Relaxed structures from a DFT study of N on O's site in amorphous In-Ga-Zn oxide (In:Ga:Zn = 5:1:6)

They can include metastable forms and reference structures, such as a clean host or a free molecule. Learned potentials proposed many of the starting structures, and made any amorphous part.

A periodic cell (Ga6In30NO89Zn36, charge +1), relaxed in r2SCAN:
162
Lattice="12.7773 0 0 0 12.7773 0 0 0 12.7773" pbc="T T T"
In 1.99 4.591 0.082
Zn 5.132 8.655 0.065
O 12.516 3.987 0.194
O 7.625 0.155 0.285
Zn 4.193 11.987 0.39
In 1.141 8.469 0.514
Zn 9.077 11.606 0.57
In 8.359 5.184 0.68
O 9.304 9.751 0.72
O 4.324 4.091 0.845
O 7.783 7.11 0.816
Zn 5.064 2.323 1.122
O 10.266 1.762 1.186
Zn 11.701 0.052 1.449
O 10.444 5.545 1.375
O 2.53 12.539 1.386
O 12.52 10.959 1.597
In 11.092 9.39 1.743
O 6.832 2.274 1.766
In 1.959 1.856 1.93
In 11.352 3.364 1.855
O 5.532 8.79 1.952
O 5.352 11.939 2.03
Zn 6.806 0.382 2.1
O 2.014 4.176 2.191
O 9.998 12.132 2.27
O 12.7 1.605 2.357
In 6.395 6.928 2.41
O 1.9 8.926 2.376
Ga 3.793 4.725 2.529
O 7.465 5.006 2.603
O 4.397 6.417 2.605
O 12.27 7.609 2.683
Zn 3.721 8.335 2.739
O 3.886 1.822 2.8
Zn 9.459 1.147 2.918
Ga 11.16 6.186 3.01
Zn 1.1 10.774 2.953
Zn 5.941 10.329 3.065
Zn 7.379 3.177 3.314
In 3.669 12.348 3.338
O 11.936 4.559 3.413
O 9.357 2.942 3.691
O 10.219 9.49 3.664
Zn 9.034 11.219 3.744
O 7.913 0.218 3.755
O 4.073 10.303 3.798
Zn 0.987 4.28 3.911
O 1.563 12.434 4.069
O 7.439 10.112 4.242
Zn 0.087 1.121 4.282
O 4.012 4.205 4.278
Zn 8.339 5.481 4.31
O 9.939 6.572 4.319
O 7.195 7.156 4.331
In 0.955 7.851 4.316
Zn 8.725 8.388 4.286
Ga 4.463 2.405 4.613
O 1.404 2.531 4.614
O 3.138 7.698 4.625
O 0.593 9.974 4.703
O 4.897 0.492 4.84
O 6.355 2.728 4.993
O 1.385 5.778 5.083
O 11.256 1.199 5.364
In 7.014 0.749 5.526
In 11.343 9.738 5.453
In 3.49 5.808 5.623
In 3.785 9.381 5.638
In 9.925 2.944 5.666
O 9.567 11.112 5.745
O 12.189 7.882 5.856
O 8.341 4.659 6.086
Zn 10.819 6.578 6.099
In 1.255 11.561 6.06
Ga 1.934 2.297 6.342
O 3.775 2.356 6.393
O 11.551 4.693 6.356
O 5.491 5.67 6.401
O 8.613 8.385 6.369
In 7.594 10.298 6.399
Zn 6.551 3.966 6.512
In 6.862 7.184 6.453
O 3.204 11.126 6.469
Zn 4.251 12.699 6.564
O 5.575 8.873 6.734
O 8.67 1.478 6.778
Zn 0.633 5.273 6.784
In 10.462 12.654 6.76
O 12.084 11.177 6.913
O 6.478 12.02 6.871
O 1.484 0.648 7.018
O 2.587 8.275 7.237
N 10.778 3.893 7.382
O 1.058 3.435 7.48
O 3.157 5.136 7.628
Zn 9.088 5.144 7.905
O 10.299 6.709 7.988
Zn 4.465 2.323 8.316
Zn 4.933 5.308 8.337
O 4.328 0.375 8.446
O 5.924 3.586 8.423
O 0.761 6.133 8.547
O 7.529 6.689 8.524
In 4.292 8.508 8.461
O 8.136 10.111 8.452
In 12.159 2.784 8.58
Ga 1.35 7.912 8.574
In 8.992 8.202 8.622
Zn 12.587 10.432 8.707
Zn 5.736 11.839 8.683
O 9.925 0.014 8.794
In 8.838 1.785 8.945
O 1.592 11.059 8.912
In 2.117 0.325 9.038
O 12.472 8.503 9.233
O 8.701 3.835 9.268
In 2.077 4.344 9.265
Zn 11.765 6.527 9.26
O 4.669 10.314 9.349
O 4.854 6.821 9.507
O 0.153 1.115 9.603
O 2.956 2.368 9.597
O 2.565 8.361 9.94
In 9.053 11.044 10.037
O 11.283 10.799 10.091
Zn 6.957 3.776 10.195
O 0.231 3.858 10.186
Zn 6.629 6.866 10.347
O 6.869 11.831 10.374
In 11.43 0.023 10.561
O 7.454 1.805 10.631
O 10.572 2.178 10.587
O 9.431 8.889 10.611
In 2.803 10.448 10.589
Zn 10.089 4.174 10.679
O 10.833 5.915 10.82
Zn 5.944 10.165 10.832
Zn 3.257 6.898 10.913
Zn 11.421 9.066 10.996
O 3.05 4.963 11.056
O 2.548 12.553 11.121
Zn 3.316 1.585 11.371
O 6.621 5.193 11.417
O 6.654 8.518 11.419
Ga 6.553 0.44 11.564
In 0.117 2.365 11.627
O 9.627 12.406 11.588
O 1.39 10.093 12.086
O 4.442 10.393 12.128
O 4.956 1.01 12.318
In 9.075 1.691 12.273
O 9.034 3.759 12.264
Zn 4.943 5.362 12.3
O 12.502 0.413 12.387
Zn 8.391 8.512 12.359
O 2.041 2.435 12.624
In 11.833 6.071 12.603
O 4.116 7.08 12.595
O 1.111 6.482 12.694
O 11.805 8.294 12.732
Zn 1.236 11.912 12.729

A periodic cell (Ga6In30NO89Zn36, charge +1), relaxed in HSE06:
162
Lattice="12.7773 0 0 0 12.7773 0 0 0 12.7773" pbc="T T T"
In 1.965 4.594 0.083
Zn 5.142 8.66 0.061
O 12.521 4.018 0.218
O 7.639 0.179 0.259
Zn 4.211 11.991 0.396
In 1.152 8.478 0.503
Zn 9.091 11.61 0.551
O 9.312 9.751 0.723
O 4.315 4.084 0.841
In 8.41 5.167 0.752
O 7.776 7.071 0.815
Zn 5.077 2.33 1.111
O 10.252 1.829 1.196
Zn 11.719 0.038 1.445
O 10.459 5.547 1.385
O 2.541 12.547 1.388
O 12.505 10.941 1.615
In 11.094 9.38 1.743
O 6.822 2.266 1.793
In 1.971 1.853 1.907
In 11.41 3.352 1.879
O 5.543 8.773 1.955
O 5.353 11.938 2.043
Zn 6.81 0.374 2.078
O 2.014 4.171 2.184
O 9.994 12.166 2.248
O 12.72 1.594 2.36
In 6.407 6.919 2.419
O 1.901 8.903 2.365
Ga 3.788 4.724 2.517
O 7.487 5.001 2.635
O 4.419 6.403 2.591
O 12.265 7.601 2.705
Zn 3.723 8.312 2.731
O 3.875 1.82 2.801
Zn 9.424 1.166 2.891
Zn 1.107 10.748 2.942
Ga 11.165 6.18 3.032
Zn 5.942 10.313 3.071
Zn 7.377 3.169 3.336
In 3.669 12.341 3.337
O 11.946 4.556 3.42
O 7.896 0.206 3.75
O 9.348 2.922 3.732
O 10.225 9.493 3.655
Zn 9.052 11.228 3.732
O 4.072 10.3 3.788
Zn 1.003 4.286 3.918
O 1.566 12.407 4.074
O 7.458 10.12 4.245
Zn 0.109 1.114 4.293
O 3.996 4.214 4.266
Zn 8.344 5.493 4.348
O 9.946 6.572 4.332
O 7.191 7.157 4.338
In 0.957 7.84 4.325
Zn 8.726 8.39 4.294
Ga 4.445 2.415 4.603
O 1.4 2.535 4.634
O 3.136 7.689 4.629
O 0.593 9.953 4.69
O 4.821 0.486 4.88
O 6.327 2.701 4.985
O 1.397 5.78 5.096
O 11.299 1.188 5.435
In 11.361 9.737 5.429
In 6.934 0.703 5.491
In 3.494 5.803 5.624
In 3.805 9.37 5.616
In 9.907 2.897 5.686
O 9.63 11.112 5.733
O 12.185 7.896 5.85
In 1.266 11.513 6.044
O 8.326 4.639 6.101
Zn 10.829 6.587 6.12
Ga 1.954 2.327 6.348
O 3.79 2.414 6.394
O 11.594 4.736 6.404
O 5.484 5.678 6.393
O 8.598 8.38 6.37
In 7.672 10.311 6.39
Zn 6.529 3.961 6.493
In 6.843 7.201 6.462
O 3.197 11.075 6.468
Zn 3.969 0.044 6.573
O 8.602 1.47 6.726
O 5.543 8.853 6.738
Zn 0.681 5.276 6.819
In 10.502 12.629 6.787
O 12.12 11.171 6.907
O 6.592 12.005 6.884
O 1.726 0.601 6.961
O 2.548 8.276 7.24
N 10.811 3.895 7.322
O 1.059 3.41 7.498
O 3.141 5.122 7.626
Zn 9.118 5.101 7.898
O 10.283 6.702 8.012
Zn 4.48 2.329 8.336
Zn 4.93 5.305 8.326
O 4.332 0.388 8.445
O 5.948 3.584 8.419
In 4.247 8.524 8.44
O 8.253 10.123 8.422
O 7.512 6.717 8.517
In 12.143 2.804 8.57
O 0.765 6.131 8.587
Ga 1.339 7.909 8.593
In 8.987 8.191 8.634
Zn 5.695 11.815 8.604
Zn 12.603 10.443 8.723
O 9.923 0.114 8.786
In 8.641 1.738 8.82
O 1.601 11.08 8.94
In 2.098 0.342 9.061
O 12.464 8.509 9.243
O 8.763 3.756 9.257
In 2.078 4.327 9.279
Zn 11.756 6.526 9.276
O 4.661 10.306 9.34
O 0.091 1.069 9.461
O 4.819 6.843 9.465
O 2.96 2.367 9.604
O 2.55 8.379 9.946
In 9.065 11.048 10.038
O 11.275 10.835 10.077
O 0.248 3.812 10.176
Zn 7.015 3.788 10.219
Zn 6.584 6.894 10.328
O 6.873 11.829 10.341
In 11.42 0.058 10.555
O 7.456 1.784 10.588
O 9.43 8.895 10.613
In 2.811 10.456 10.591
Zn 10.083 4.145 10.723
O 10.715 2.206 10.823
O 10.858 5.88 10.849
Zn 5.937 10.181 10.817
Zn 3.268 6.906 10.896
Zn 11.409 9.087 10.99
O 3.006 4.976 11.064
O 2.546 12.564 11.117
O 6.537 5.216 11.339
Zn 3.303 1.593 11.388
O 6.657 8.539 11.417
Ga 6.564 0.431 11.537
O 9.622 12.41 11.567
In 0.038 2.393 11.663
O 1.421 10.1 12.101
O 4.448 10.405 12.12
O 8.865 3.764 12.215
O 4.972 1.009 12.303
In 9.095 1.703 12.269
Zn 4.916 5.363 12.295
O 12.514 0.403 12.373
Zn 8.383 8.503 12.373
O 2.002 2.442 12.621
In 11.838 6.098 12.624
O 4.109 7.096 12.582
O 1.1 6.489 12.737
O 11.817 8.31 12.735
Zn 1.259 11.932 12.703

A periodic cell (Ga6In30NO89Zn36, net moment 1 μB), relaxed in r2SCAN:
162
Lattice="12.7773 0 0 0 12.7773 0 0 0 12.7773" pbc="T T T"
In 1.933 4.674 0.046
O 12.539 4.043 0.137
O 11.724 8.433 0.077
Zn 5.129 8.666 0.064
O 7.615 0.2 0.273
Zn 4.275 12.023 0.344
In 1.078 8.575 0.535
Zn 8.948 11.612 0.567
In 8.363 5.156 0.674
O 4.31 4.097 0.836
O 7.869 7.102 0.81
O 9.116 9.765 0.761
Zn 5.109 2.354 1.103
O 2.615 12.577 1.327
Zn 11.708 0.074 1.429
O 10.24 1.674 1.394
O 10.529 5.475 1.523
O 12.606 10.996 1.621
O 6.89 2.32 1.688
In 11.379 3.354 1.743
In 10.941 9.727 1.726
In 2.05 1.893 1.769
O 5.57 8.789 1.938
O 5.43 11.977 2.023
Zn 6.89 0.444 2.119
O 1.98 4.227 2.139
O 0.039 1.641 2.196
O 10.045 11.932 2.234
O 1.99 9.009 2.3
In 6.476 6.949 2.412
Ga 3.769 4.771 2.506
O 4.465 6.424 2.538
O 7.473 5.014 2.583
Zn 3.733 8.292 2.701
O 3.903 1.862 2.761
O 12.535 7.258 2.815
Zn 5.993 10.33 3.037
Zn 1.158 10.678 2.991
Zn 9.678 1.145 3.243
Ga 11.254 6.043 3.173
Zn 7.348 3.178 3.292
In 3.711 12.349 3.287
O 11.864 4.262 3.607
O 10.288 9.404 3.697
O 7.976 0.28 3.799
O 4.142 10.301 3.792
Zn 9.048 11.235 3.794
O 9.241 3.092 3.907
Zn 1.069 4.241 3.902
Zn 0.238 0.979 4.058
O 1.638 12.331 4.064
O 7.497 10.099 4.222
O 3.802 4.234 4.255
Zn 8.393 5.337 4.339
O 7.266 7.133 4.315
Zn 8.787 8.322 4.3
O 9.984 6.464 4.404
In 0.943 7.753 4.476
O 1.343 2.472 4.639
Ga 4.405 2.477 4.603
O 3.11 7.625 4.591
O 11.171 1.055 4.718
O 0.613 9.896 4.747
O 4.808 0.534 4.844
O 6.248 2.817 4.859
O 1.325 5.689 5.181
In 10.741 3.161 5.306
In 6.901 0.813 5.505
In 11.351 9.725 5.505
In 3.862 9.286 5.584
In 3.433 5.763 5.727
O 9.629 11.187 5.77
O 12.136 7.863 5.988
In 1.337 11.481 6.085
Zn 10.729 6.561 6.232
Ga 1.949 2.263 6.343
O 8.124 5.077 6.285
O 3.766 2.475 6.405
O 5.414 5.594 6.444
In 6.921 7 6.431
O 8.654 8.367 6.397
In 7.594 10.245 6.38
O 3.264 10.998 6.484
Zn 4.32 12.559 6.545
Zn 6.674 3.76 6.639
O 11.318 4.662 6.579
O 5.62 8.756 6.699
In 10.669 12.745 6.686
Zn 0.415 5.213 6.81
O 6.407 11.919 6.757
O 12.144 11.203 6.906
O 1.489 0.606 6.994
O 7.474 1.944 7.131
O 2.602 8.196 7.211
N 10.561 2.021 7.315
O 0.981 3.385 7.436
O 3.099 5.154 7.724
Zn 8.899 5.283 8.07
O 10.269 6.707 8.131
Zn 4.52 2.329 8.306
O 4.351 0.374 8.393
Zn 4.897 5.305 8.375
In 4.327 8.482 8.432
In 12.149 2.602 8.514
O 0.684 6.128 8.537
O 8.049 10.125 8.465
O 7.511 6.748 8.635
Ga 1.357 7.874 8.564
Zn 5.786 11.838 8.639
In 8.773 1.877 8.72
O 5.877 3.666 8.658
In 8.967 8.254 8.656
Zn 12.63 10.436 8.733
O 9.781 0.013 8.767
O 1.641 11.04 8.855
In 2.163 0.308 9.019
In 1.975 4.317 9.245
O 12.508 8.518 9.291
O 4.699 10.302 9.317
O 8.894 3.892 9.361
Zn 11.758 6.558 9.378
O 2.928 2.362 9.54
O 4.865 6.828 9.551
O 0.214 1.03 9.652
O 2.588 8.356 9.907
O 11.262 10.819 10.028
In 9.016 11.114 9.997
O 0.05 3.826 10.054
Zn 7.049 3.785 10.256
Zn 6.619 6.858 10.417
O 6.85 11.882 10.364
In 11.417 0.017 10.586
O 9.43 8.954 10.632
In 2.826 10.431 10.56
O 7.586 1.868 10.684
Zn 10.286 4.138 10.779
Zn 5.954 10.188 10.815
O 10.74 2.126 10.857
Zn 3.273 6.881 10.887
O 2.915 4.984 11.013
O 10.845 5.975 10.956
Zn 11.418 9.12 11.021
O 2.627 12.541 11.095
Zn 3.341 1.611 11.31
O 6.638 8.538 11.433
Ga 6.593 0.53 11.523
O 6.737 5.185 11.549
In 0.095 2.356 11.583
O 9.634 12.358 11.625
O 1.337 10.125 12.003
O 4.447 10.395 12.119
O 4.981 1.067 12.277
In 9.145 1.677 12.342
Zn 8.39 8.495 12.326
O 12.534 0.377 12.395
O 9.302 3.742 12.441
Zn 5.036 5.404 12.405
O 2.043 2.494 12.509
O 4.138 7.07 12.568
O 1.069 6.592 12.683
Zn 1.292 11.935 12.698
In 11.8 6.196 12.754

A periodic cell (Ga6In30NO89Zn36, net moment 1 μB), relaxed in HSE06:
162
Lattice="12.7773 0 0 0 12.7773 0 0 0 12.7773" pbc="T T T"
In 1.93 4.672 0.044
O 12.553 4.039 0.128
O 11.732 8.428 0.078
Zn 5.131 8.657 0.068
O 7.637 0.228 0.273
Zn 4.288 12.014 0.351
In 1.081 8.577 0.514
Zn 8.977 11.635 0.563
In 8.425 5.17 0.74
O 9.143 9.783 0.748
O 4.316 4.085 0.846
O 7.862 7.088 0.82
Zn 5.113 2.343 1.104
O 2.623 12.577 1.327
Zn 11.715 0.07 1.429
O 10.254 1.724 1.388
O 10.559 5.477 1.505
O 12.577 10.987 1.641
In 2.061 1.879 1.749
O 6.868 2.306 1.737
In 11.448 3.344 1.742
In 10.944 9.715 1.723
O 5.56 8.767 1.95
O 5.432 11.972 2.03
Zn 6.898 0.432 2.131
O 1.985 4.221 2.126
O 0.063 1.634 2.197
O 2.016 9.03 2.243
O 10.035 11.983 2.241
In 6.471 6.938 2.419
Ga 3.77 4.755 2.506
O 7.494 5.016 2.605
O 4.474 6.401 2.557
Zn 3.717 8.261 2.697
O 3.88 1.854 2.773
O 12.547 7.261 2.85
Zn 5.979 10.311 3.046
Zn 1.164 10.658 2.979
Zn 9.674 1.164 3.241
Ga 11.262 6.048 3.165
Zn 7.36 3.178 3.317
In 3.717 12.347 3.286
O 11.881 4.27 3.58
O 10.294 9.416 3.687
O 7.977 0.288 3.821
O 4.138 10.314 3.807
Zn 9.053 11.248 3.795
O 9.248 3.083 3.94
Zn 1.096 4.246 3.901
Zn 0.252 0.979 4.059
O 1.642 12.323 4.058
O 7.502 10.115 4.226
O 3.775 4.225 4.257
O 7.261 7.148 4.308
Zn 8.782 8.342 4.311
Zn 8.39 5.368 4.364
O 9.993 6.466 4.391
In 0.923 7.742 4.521
Ga 4.398 2.472 4.606
O 3.078 7.632 4.596
O 1.298 2.487 4.675
O 0.616 9.888 4.742
O 4.808 0.526 4.842
O 11.185 1.08 4.751
O 6.233 2.814 4.873
O 1.323 5.688 5.196
In 10.798 3.171 5.259
In 6.886 0.812 5.504
In 11.362 9.735 5.484
In 3.847 9.284 5.576
In 3.418 5.762 5.724
O 9.652 11.187 5.766
O 12.113 7.883 5.99
In 1.335 11.482 6.063
Zn 10.742 6.54 6.228
O 8.084 5.103 6.295
Ga 1.939 2.249 6.355
O 3.75 2.449 6.393
O 5.377 5.649 6.428
In 6.893 7.026 6.421
O 8.61 8.383 6.394
In 7.603 10.265 6.373
O 3.242 10.984 6.476
Zn 4.312 12.535 6.54
Zn 6.685 3.745 6.646
O 11.332 4.631 6.555
O 5.585 8.766 6.694
In 10.677 12.733 6.688
Zn 0.43 5.183 6.829
O 6.408 11.918 6.755
O 12.155 11.204 6.89
O 1.493 0.588 7
O 7.491 1.923 7.117
O 2.583 8.199 7.223
N 10.58 1.977 7.379
O 0.981 3.36 7.457
O 3.085 5.119 7.713
Zn 8.862 5.311 8.078
O 10.245 6.723 8.121
Zn 4.505 2.322 8.292
Zn 4.887 5.31 8.348
O 4.346 0.363 8.384
In 4.303 8.494 8.419
O 8.095 10.154 8.442
In 12.174 2.58 8.538
O 0.682 6.124 8.546
O 5.87 3.664 8.623
O 7.493 6.782 8.624
Ga 1.355 7.864 8.582
In 8.949 8.268 8.643
Zn 5.78 11.835 8.645
In 8.756 1.872 8.714
Zn 12.635 10.443 8.736
O 9.793 0.03 8.762
O 1.647 11.041 8.881
In 2.168 0.295 9.021
O 8.887 3.885 9.336
In 1.983 4.303 9.251
O 12.508 8.522 9.291
O 4.696 10.291 9.32
Zn 11.742 6.572 9.354
O 2.931 2.348 9.541
O 4.846 6.841 9.517
O 0.217 1.013 9.667
O 2.582 8.355 9.917
O 11.27 10.84 10.036
In 9.037 11.122 9.986
O 0.079 3.799 10.057
Zn 7.044 3.781 10.244
Zn 6.59 6.867 10.407
O 6.857 11.876 10.369
In 11.415 0.027 10.602
O 9.424 8.965 10.611
In 2.827 10.423 10.565
O 7.595 1.861 10.668
Zn 10.244 4.144 10.78
Zn 5.944 10.191 10.821
O 10.756 2.138 10.895
Zn 3.295 6.876 10.88
O 2.892 4.984 11.017
O 10.868 5.96 10.952
Zn 11.405 9.126 11.013
O 2.636 12.535 11.09
Zn 3.348 1.599 11.31
O 6.641 8.544 11.439
Ga 6.617 0.529 11.522
O 6.691 5.194 11.493
In 0.103 2.353 11.585
O 9.63 12.372 11.609
O 1.341 10.128 12.002
O 4.441 10.388 12.119
O 4.999 1.058 12.27
In 9.155 1.694 12.345
Zn 8.383 8.504 12.337
O 12.54 0.38 12.397
O 9.205 3.756 12.404
Zn 5.033 5.383 12.403
O 2.045 2.491 12.509
O 4.146 7.058 12.567
In 11.816 6.196 12.733
O 1.067 6.587 12.717
Zn 1.313 11.947 12.672

A periodic cell (Ga6In30NO89Zn36, charge -1), relaxed in r2SCAN:
162
Lattice="12.7773 0 0 0 12.7773 0 0 0 12.7773" pbc="T T T"
In 1.918 4.668 0.042
O 12.532 4.037 0.119
O 11.708 8.431 0.088
Zn 5.129 8.651 0.068
O 7.6 0.192 0.282
Zn 4.276 12.019 0.346
In 1.052 8.575 0.569
Zn 8.92 11.589 0.579
In 8.368 5.14 0.681
O 4.32 4.094 0.836
O 7.833 7.076 0.79
O 9.075 9.738 0.793
Zn 5.115 2.348 1.105
O 2.616 12.57 1.326
Zn 11.689 0.077 1.415
O 10.226 1.679 1.418
O 10.525 5.486 1.516
O 12.61 10.989 1.607
O 6.893 2.319 1.699
In 11.384 3.354 1.744
In 10.919 9.749 1.732
In 2.051 1.887 1.77
O 5.573 8.784 1.943
O 5.436 11.975 2.027
Zn 6.898 0.443 2.131
O 1.984 4.223 2.134
O 0.041 1.639 2.175
O 10.049 11.904 2.218
O 1.989 9.01 2.325
In 6.474 6.937 2.423
Ga 3.769 4.768 2.502
O 7.473 5.01 2.585
O 4.459 6.423 2.55
Zn 3.741 8.302 2.718
O 3.91 1.857 2.757
O 12.534 7.277 2.811
Zn 6.005 10.326 3.041
Zn 1.154 10.699 2.986
Ga 11.26 6.046 3.17
Zn 9.697 1.18 3.279
Zn 7.359 3.176 3.303
In 3.716 12.346 3.288
O 11.873 4.276 3.587
O 10.291 9.43 3.712
O 7.993 0.298 3.806
O 4.155 10.301 3.8
Zn 9.063 11.255 3.814
O 9.246 3.157 3.936
Zn 1.056 4.243 3.902
Zn 0.217 0.991 4.049
O 1.645 12.348 4.053
O 3.819 4.229 4.25
O 7.504 10.114 4.231
Zn 8.438 5.312 4.339
O 7.271 7.13 4.317
Zn 8.794 8.324 4.303
O 9.979 6.509 4.376
In 0.95 7.776 4.465
O 1.368 2.466 4.612
Ga 4.417 2.473 4.6
O 3.12 7.645 4.602
O 11.164 1.021 4.676
O 0.611 9.923 4.74
O 4.822 0.53 4.84
O 6.256 2.812 4.867
O 1.35 5.707 5.157
In 10.71 3.147 5.406
In 6.91 0.81 5.518
In 11.353 9.752 5.515
In 3.868 9.302 5.603
In 3.444 5.768 5.715
O 9.622 11.194 5.802
O 12.157 7.902 5.989
In 1.327 11.501 6.073
Zn 10.75 6.597 6.218
Ga 1.954 2.269 6.327
O 8.131 5.069 6.289
O 3.774 2.457 6.401
O 5.417 5.595 6.44
In 6.932 6.99 6.427
O 8.65 8.37 6.401
In 7.598 10.243 6.396
O 11.354 4.758 6.524
O 3.256 11.022 6.475
Zn 4.316 12.579 6.551
Zn 6.69 3.747 6.655
O 5.62 8.749 6.706
In 10.652 12.759 6.741
Zn 0.425 5.243 6.789
O 6.398 11.912 6.759
O 12.147 11.213 6.923
O 1.498 0.615 6.992
O 7.45 1.927 7.159
O 2.611 8.213 7.224
N 10.554 2.028 7.259
O 0.99 3.397 7.409
O 3.102 5.152 7.712
Zn 8.935 5.283 8.061
O 10.266 6.74 8.135
Zn 4.52 2.323 8.311
O 4.351 0.369 8.405
Zn 4.896 5.301 8.368
In 4.339 8.473 8.444
In 12.138 2.591 8.451
O 0.701 6.134 8.539
O 7.99 10.097 8.496
O 7.506 6.728 8.633
Ga 1.367 7.879 8.574
Zn 5.791 11.835 8.645
In 8.856 1.855 8.675
O 5.869 3.664 8.658
In 8.946 8.251 8.671
Zn 12.629 10.435 8.745
O 9.738 12.71 8.836
O 1.645 11.035 8.866
In 2.152 0.305 9.022
In 1.957 4.314 9.225
O 8.908 3.883 9.347
O 12.519 8.514 9.3
O 4.694 10.3 9.321
Zn 11.761 6.557 9.36
O 2.919 2.359 9.538
O 0.195 1.024 9.632
O 4.863 6.813 9.558
O 2.6 8.351 9.92
O 0.027 3.806 10.018
In 8.998 11.098 10.021
O 11.282 10.796 10.064
Zn 7.073 3.755 10.236
Zn 6.622 6.834 10.416
O 6.833 11.876 10.382
In 11.384 0.011 10.566
O 9.422 8.946 10.647
In 2.826 10.426 10.571
O 7.598 1.86 10.695
Zn 10.29 4.124 10.771
Zn 5.952 10.178 10.817
O 10.731 2.112 10.872
O 10.85 5.967 10.944
Zn 3.273 6.866 10.895
O 2.88 4.979 11.002
Zn 11.418 9.11 11.032
O 2.624 12.538 11.098
Zn 3.335 1.609 11.309
O 6.628 8.521 11.427
Ga 6.592 0.536 11.526
O 6.743 5.16 11.532
In 0.088 2.345 11.556
O 9.643 12.335 11.673
O 1.355 10.111 12.027
O 4.45 10.386 12.129
O 4.975 1.067 12.279
In 9.146 1.661 12.348
Zn 8.378 8.48 12.331
O 12.525 0.37 12.381
O 9.313 3.733 12.445
Zn 5.064 5.394 12.414
O 2.034 2.487 12.506
O 4.148 7.048 12.572
In 11.793 6.193 12.744
O 1.062 6.594 12.701
Zn 1.276 11.929 12.699

A periodic cell (Ga6In30NO89Zn36, charge -1), relaxed in HSE06:
162
Lattice="12.7773 0 0 0 12.7773 0 0 0 12.7773" pbc="T T T"
In 1.913 4.666 0.042
O 12.543 4.032 0.111
O 11.714 8.431 0.094
Zn 5.132 8.638 0.07
O 7.621 0.228 0.284
Zn 4.289 12.011 0.351
In 1.055 8.581 0.546
Zn 8.932 11.605 0.567
O 4.323 4.083 0.848
In 8.449 5.149 0.768
O 7.823 7.05 0.794
O 9.091 9.749 0.773
Zn 5.117 2.338 1.107
O 2.628 12.57 1.326
Zn 11.692 0.075 1.417
O 10.233 1.736 1.427
O 10.56 5.483 1.509
O 12.592 10.987 1.618
In 10.913 9.764 1.726
In 2.068 1.874 1.753
O 6.867 2.309 1.755
In 11.471 3.338 1.756
O 5.569 8.762 1.951
O 5.44 11.97 2.033
Zn 6.905 0.435 2.143
O 1.985 4.217 2.124
O 0.069 1.629 2.171
O 10.044 11.928 2.205
O 2.017 9.039 2.259
In 6.47 6.923 2.431
Ga 3.765 4.757 2.505
O 7.49 5.011 2.613
O 4.464 6.406 2.563
Zn 3.725 8.278 2.712
O 3.893 1.849 2.768
O 12.559 7.256 2.853
Zn 5.995 10.307 3.047
Zn 1.163 10.681 2.973
Ga 11.277 6.037 3.18
Zn 9.693 1.227 3.288
Zn 7.351 3.179 3.338
In 3.723 12.343 3.288
O 11.885 4.271 3.577
O 10.299 9.447 3.701
O 8.003 0.315 3.822
O 4.155 10.309 3.811
Zn 9.073 11.278 3.815
Zn 1.071 4.244 3.909
Zn 0.227 0.997 4.049
O 9.229 3.176 4.008
O 1.65 12.341 4.047
O 7.513 10.137 4.232
O 3.8 4.224 4.253
O 7.271 7.148 4.307
Zn 8.794 8.342 4.304
Zn 8.451 5.324 4.369
O 9.985 6.521 4.36
In 0.926 7.763 4.515
O 1.355 2.469 4.63
Ga 4.403 2.467 4.606
O 3.082 7.653 4.603
O 11.17 1.041 4.677
O 0.613 9.916 4.733
O 4.822 0.52 4.838
O 6.234 2.807 4.894
O 1.343 5.702 5.18
In 10.713 3.128 5.437
In 6.899 0.806 5.516
In 11.362 9.773 5.494
In 3.855 9.294 5.591
In 3.421 5.767 5.717
O 9.646 11.204 5.801
O 12.13 7.93 5.996
In 1.325 11.505 6.049
Zn 10.741 6.606 6.216
Ga 1.939 2.253 6.335
O 8.088 5.098 6.304
O 3.753 2.428 6.39
O 5.371 5.676 6.425
In 6.907 7.02 6.41
O 8.619 8.385 6.397
In 7.612 10.264 6.385
O 11.346 4.768 6.49
O 3.232 11.002 6.464
Zn 4.316 12.544 6.543
Zn 6.719 3.718 6.669
O 5.593 8.77 6.698
Zn 0.417 5.214 6.81
O 6.404 11.913 6.757
In 10.665 12.755 6.752
O 12.159 11.216 6.909
O 1.491 0.599 6.999
O 7.51 1.902 7.132
O 2.599 8.202 7.234
N 10.59 2.01 7.274
O 0.975 3.372 7.418
O 3.091 5.096 7.701
Zn 8.899 5.317 8.073
O 10.244 6.76 8.134
Zn 4.496 2.319 8.291
Zn 4.89 5.301 8.334
O 4.347 0.358 8.392
In 4.322 8.487 8.428
In 12.162 2.547 8.471
O 0.699 6.128 8.548
O 8.029 10.127 8.473
O 5.869 3.654 8.604
O 7.49 6.766 8.62
Ga 1.369 7.868 8.593
In 8.879 1.854 8.663
In 8.927 8.268 8.66
Zn 12.636 10.441 8.749
Zn 5.79 11.832 8.652
O 9.756 12.72 8.841
O 1.654 11.033 8.889
In 2.159 0.288 9.022
In 1.956 4.298 9.228
O 8.911 3.876 9.32
Zn 11.749 6.574 9.345
O 12.524 8.516 9.302
O 4.692 10.29 9.323
O 2.918 2.343 9.537
O 4.841 6.824 9.514
O 0.199 0.997 9.649
O 2.597 8.35 9.928
O 0.048 3.769 10.014
In 9.013 11.109 10.009
O 11.289 10.813 10.068
Zn 7.07 3.741 10.214
Zn 6.588 6.839 10.399
O 6.84 11.869 10.391
In 11.383 0.015 10.585
O 9.414 8.959 10.628
In 2.827 10.417 10.575
O 7.613 1.851 10.676
Zn 10.257 4.131 10.775
Zn 5.94 10.18 10.824
O 10.744 2.12 10.907
O 10.879 5.955 10.947
Zn 3.296 6.855 10.881
O 2.843 4.979 11.003
Zn 11.404 9.118 11.03
O 2.632 12.531 11.093
Zn 3.339 1.596 11.31
O 6.628 8.524 11.427
Ga 6.616 0.539 11.522
O 6.683 5.159 11.453
In 0.096 2.339 11.557
O 9.636 12.348 11.659
O 1.354 10.115 12.02
O 4.444 10.376 12.13
O 4.993 1.061 12.272
Zn 8.366 8.479 12.337
O 12.527 0.375 12.385
In 9.156 1.68 12.354
O 9.214 3.749 12.405
Zn 5.065 5.369 12.411
O 2.035 2.484 12.507
O 4.16 7.032 12.563
In 11.807 6.197 12.736
O 1.059 6.59 12.738
Zn 1.291 11.938 12.682
